Relaxed crystal structures

TmAg2In (Fm-3m), relaxed in PBE:
{"group": "Fm-3m", "cell": {"a": 6.948}, "sites": [["Tm", "4a", 0, 0, 0], ["Ag", "8c", 0.25, 0.25, 0.25], ["In", "4b", 0.5, 0.5, 0.5]]}

Tm4Ag9In3 (Pm-3m), relaxed in PBE:
{"group": "Pm-3m", "cell": {"a": 6.927}, "sites": [["Ag", "1a", 0, 0, 0], ["In", "3c", 0, 0.5, 0.5], ["Tm", "1b", 0.5, 0.5, 0.5], ["Tm", "3d", 0.5, 0, 0], ["Ag", "8g", 0.2472, 0.2472, 0.2472]]}

Tm2Ag5In (R-3m), relaxed in PBE:
{"group": "R-3m", "cell": {"a": 4.883, "c": 23.913}, "sites": [["In", "3a", 0, 0, 0], ["Ag", "3b", 0, 0, 0.5], ["Ag", "6c", 0, 0, 0.1254], ["Ag", "6c", 0, 0, 0.3761], ["Tm", "6c", 0, 0, 0.2491]]}

Tm3Ag7In2 (P-3m1), relaxed in PBE:
{"group": "P-3m1", "cell": {"a": 4.893, "c": 11.983}, "sites": [["Ag", "1a", 0, 0, 0], ["Ag", "2c", 0, 0, 0.2475], ["Tm", "1b", 0, 0, 0.5], ["In", "2d", "1/3", "2/3", 0.6656], ["Ag", "2d", "1/3", "2/3", 0.9163], ["Tm", "2d", "1/3", "2/3", 0.1626], ["Ag", "2d", "1/3", "2/3", 0.4145]]}

Tm5Ag12In3 (R-3m), relaxed in PBE:
{"group": "R-3m", "cell": {"a": 4.886, "c": 59.972}, "sites": [["In", "3a", 0, 0, 0], ["Ag", "6c", 0, 0, 0.0499], ["Tm", "6c", 0, 0, 0.0991], ["Ag", "6c", 0, 0, 0.1496], ["In", "6c", 0, 0, 0.2], ["Ag", "6c", 0, 0, 0.2502], ["Tm", "6c", 0, 0, 0.2997], ["Ag", "6c", 0, 0, 0.3503], ["Ag", "6c", 0, 0, 0.3999], ["Ag", "6c", 0, 0, 0.4494], ["Tm", "3b", 0, 0, 0.5]]}

Tm5Ag12In3 (R-3m), no spin, relaxed in PBE:
{"group": "R-3m", "cell": {"a": 4.888, "c": 59.875}, "sites": [["In", "3a", 0, 0, 0], ["Ag", "6c", 0, 0, 0.0508], ["Tm", "6c", 0, 0, 0.1016], ["Ag", "6c", 0, 0, 0.1509], ["Ag", "6c", 0, 0, 0.2], ["Ag", "6c", 0, 0, 0.2491], ["Tm", "6c", 0, 0, 0.2994], ["Ag", "6c", 0, 0, 0.3498], ["In", "6c", 0, 0, 0.4002], ["Ag", "6c", 0, 0, 0.4504], ["Tm", "3b", 0, 0, 0.5]]}

Tm2Ag5In (R-3m), no spin, relaxed in PBE:
{"group": "R-3m", "cell": {"a": 4.876, "c": 47.964}, "sites": [["Tm", "3a", 0, 0, 0], ["Ag", "6c", 0, 0, 0.0622], ["In", "6c", 0, 0, 0.1251], ["Ag", "6c", 0, 0, 0.1883], ["Tm", "6c", 0, 0, 0.2516], ["Ag", "6c", 0, 0, 0.3135], ["Ag", "6c", 0, 0, 0.3752], ["Ag", "6c", 0, 0, 0.4368], ["Tm", "3b", 0, 0, 0.5]]}

Tm2Ag5In (I41/amd), no spin, relaxed in PBE:
{"group": "I4_1/amd", "origin": 1, "cell": {"a": 6.691, "c": 14.743}, "sites": [["In", "4a", 0, 0, 0], ["Ag", "4b", 0, 0, 0.5], ["Tm", "8e", 0, 0, 0.2411], ["Ag", "16f", 0.2709, 0.25, 0.125]]}

Tm4Ag7In5 (P-43m), relaxed in PBE:
{"group": "P-43m", "cell": {"a": 6.995}, "sites": [["In", "1a", 0, 0, 0], ["Ag", "1b", 0.5, 0.5, 0.5], ["Ag", "3c", 0, 0.5, 0.5], ["Ag", "3d", 0.5, 0, 0], ["Tm", "4e", 0.2543, 0.2543, 0.2543], ["In", "4e", 0.7443, 0.7443, 0.7443]]}
